Crystal record: RbInAs (C2/m)

The starting structure is a guess, made by putting other elements into another crystal's structure, and relaxing or resizing it with learned potentials.

How was it computed?
Structure relaxed by PBEsol in the program VASP. Also run on that structure: the hybrid HSE06 (VASP). Relaxed separately: the machine-learned potential MACE-MPA-0 and r2SCAN (VASP).

Computing times, on virtual CPUs of a shared Intel Xeon server
Method | k-points | One run
PBEsol (VASP) | 6×6×3 | 1.9 min on 1 CPU
r2SCAN (VASP) | 6×6×3 | 4.4 min on 1 CPU
TM (VASP) | 6×6×3 | 8.6 min on 6 CPUs
r2SCANh (VASP) | 3×3×2 | 1.8 min on 8 CPUs
HSE06 (VASP) | 4×4×2 | 2.5 min on 16 CPUs
MACE-MPA-0 | n/a | under 1 s on 1 CPU
One run is the wall time to compute the 6-atom cell from scratch, at fixed geometry with those k-points, plus any analysis of its bands, orbitals and charges, which differs between methods. Semilocal runs correct the energies, forces and stresses of HSE06 (VASP) for a coarse k-mesh, and a single run's time leaves them out.

The HSE06 k-mesh is coarse, which can put its gap about 0.05 eV off.

Where are the atoms?
The crystal is monoclinic (C2/m). Its primitive cell in POSCAR format:
RbInAs
1.0
5.6527 -2.1883 -0.0268
5.6527 2.1883 -0.0268
-1.3889 0 7.8791
As Rb In
2 2 2
Direct
0.182 0.182 0.7849
0.818 0.818 0.2151
0.1188 0.1188 0.3291
0.8812 0.8812 0.6709
0.379 0.379 0.0453
0.621 0.621 0.9547

What is known of its stability?
At 0 K, PBEsol finds no imaginary vibration at the zone centre, though MACE-MPA-0 finds almost no stiffness against one strain.

What does the calculation predict?
Property | PBEsol | HSE06 | MACE-MPA-0 | r2SCAN
Band gap (eV) | 0.36 | 0.92 | n/a | 0.62
Formation energy (eV/atom) | −0.404 | n/a | −0.403 | −0.574
Volume per atom (Å³) | 32.46 | n/a | 34.13 | 33.43
Bulk modulus (GPa) | 25 | n/a | n/a | 25
Harmonic-mean electron mass (m_e) | 0.180 | n/a | n/a | 0.213
Harmonic-mean hole mass (m_e) | 0.81 | n/a | n/a | 0.80
Shear modulus (GPa) | 9 | n/a | n/a | 7
Debye temperature from elasticity (K) | 146 | n/a | n/a | 133
Highest TO phonon at Γ (cm⁻¹) | 184 | n/a | 160 | 186

In PBEsol the gap is indirect; the valence edge is mainly As p.